Relaxed structures from a DFT study of the reaction Cl* + H* → HCl(g) (recombinative desorption; both atoms leave one Si atom) with both atoms from the first of two neighbouring top atoms that aren't dimerised (SiH-Cl and SiH-H) on otherwise H-covered Si(001)-2×1, strained by +1.5% in its plane

They can include metastable forms and reference structures, such as a clean host or a free molecule. Learned potentials proposed many of the starting structures, and made any amorphous part.

A slab (H48Si112), relaxed in r2SCAN+rVV10 with the first 64 atoms held:
160
Lattice="15.6054 0 0 0 15.6054 0 0 0 25" pbc="T T F"
H 1.951 0.807 6
H 5.852 0.807 6
H 9.753 0.807 6
H 13.655 0.807 6
H 1.951 3.094 6
H 5.852 3.094 6
H 9.753 3.094 6
H 13.655 3.094 6
H 1.951 4.708 6
H 5.852 4.708 6
H 9.753 4.708 6
H 13.655 4.708 6
H 1.951 6.996 6
H 5.852 6.996 6
H 9.753 6.996 6
H 13.655 6.996 6
H 1.951 8.61 6
H 5.852 8.61 6
H 9.753 8.61 6
H 13.655 8.61 6
H 1.951 10.897 6
H 5.852 10.897 6
H 9.753 10.897 6
H 13.655 10.897 6
H 1.951 12.511 6
H 5.852 12.511 6
H 9.753 12.511 6
H 13.655 12.511 6
H 1.951 14.798 6
H 5.852 14.798 6
H 9.753 14.798 6
H 13.655 14.798 6
Si 1.951 1.951 6.955
Si 5.852 1.951 6.955
Si 9.753 1.951 6.955
Si 13.655 1.951 6.955
Si 1.951 5.852 6.955
Si 5.852 5.852 6.955
Si 9.753 5.852 6.955
Si 13.655 5.852 6.955
Si 1.951 9.753 6.955
Si 5.852 9.753 6.955
Si 9.753 9.753 6.955
Si 13.655 9.753 6.955
Si 1.951 13.655 6.955
Si 5.852 13.655 6.955
Si 9.753 13.655 6.955
Si 13.655 13.655 6.955
Si 0 1.951 8.3
Si 3.901 1.951 8.3
Si 7.803 1.951 8.3
Si 11.704 1.951 8.3
Si 0 5.852 8.3
Si 3.901 5.852 8.3
Si 7.803 5.852 8.3
Si 11.704 5.852 8.3
Si 0 9.753 8.3
Si 3.901 9.753 8.3
Si 7.803 9.753 8.3
Si 11.704 9.753 8.3
Si 0 13.655 8.3
Si 3.901 13.655 8.3
Si 7.803 13.655 8.3
Si 11.704 13.655 8.3
Si 3.934 0 9.642
Si 7.768 0 9.642
Si 11.735 0 9.643
Si 15.571 0 9.644
Si 3.936 3.901 9.642
Si 7.772 3.903 9.646
Si 11.731 3.903 9.645
Si 15.576 3.9 9.64
Si 3.935 7.803 9.64
Si 7.767 7.803 9.641
Si 11.738 7.803 9.638
Si 15.576 7.803 9.641
Si 3.936 11.704 9.642
Si 7.772 11.703 9.646
Si 11.731 11.703 9.645
Si 15.576 11.705 9.64
Si 1.95 0 10.896
Si 9.751 0 10.897
Si 1.952 3.9 10.895
Si 9.752 3.913 10.913
Si 1.952 7.803 10.896
Si 9.756 7.803 10.888
Si 1.952 11.705 10.895
Si 9.752 11.693 10.913
Si 5.851 0 11.073
Si 13.652 0 11.076
Si 5.852 3.901 11.074
Si 13.657 3.892 11.065
Si 5.85 7.803 11.073
Si 13.655 7.803 11.067
Si 5.852 11.704 11.074
Si 13.656 11.713 11.065
Si 1.95 1.95 12.193
Si 9.748 1.952 12.195
Si 1.954 5.851 12.191
Si 9.735 5.878 12.209
Si 9.735 9.727 12.209
Si 1.954 9.754 12.191
Si 1.95 13.655 12.193
Si 9.748 13.654 12.195
Si 13.669 5.845 12.446
Si 13.67 9.761 12.446
Si 5.852 1.95 12.463
Si 13.652 1.95 12.468
Si 5.858 5.852 12.46
Si 5.859 9.754 12.46
Si 5.852 13.655 12.463
Si 13.652 13.655 12.468
Si 11.578 1.948 13.684
Si 0.119 1.95 13.682
Si 3.782 1.951 13.681
Si 7.918 1.956 13.685
Si 0.124 5.849 13.68
Si 11.595 5.813 13.658
Si 3.787 5.852 13.677
Si 7.913 5.917 13.704
Si 7.914 9.688 13.705
Si 0.124 9.756 13.68
Si 3.787 9.754 13.677
Si 11.595 9.793 13.657
Si 7.918 13.649 13.685
Si 0.119 13.655 13.682
Si 3.782 13.655 13.681
Si 11.578 13.657 13.684
Si 0.743 0 14.879
Si 3.158 0 14.878
Si 8.538 0 14.879
Si 10.952 0 14.883
Si 0.746 3.9 14.879
Si 3.161 3.903 14.877
Si 8.519 3.926 14.866
Si 10.938 3.891 14.885
Si 0.745 7.803 14.874
Si 3.162 7.803 14.874
Si 11.281 7.803 14.873
Si 0.746 11.705 14.879
Si 3.162 11.703 14.877
Si 8.519 11.679 14.866
Si 10.938 11.714 14.885
Si 8.021 7.803 15.201
H 9.739 7.805 15.395
H 11.898 7.803 16.232
H 0.229 -0.001 16.281
H 3.671 0 16.281
H 8.027 0 16.283
H 11.469 0 16.284
H 0.231 3.904 16.281
H 3.674 3.904 16.279
H 8.025 3.909 16.276
H 11.462 3.911 16.283
H 0.228 7.802 16.276
H 3.673 7.803 16.278
H 0.231 11.701 16.28
H 3.675 11.703 16.279
H 8.025 11.696 16.276
H 11.462 11.695 16.283
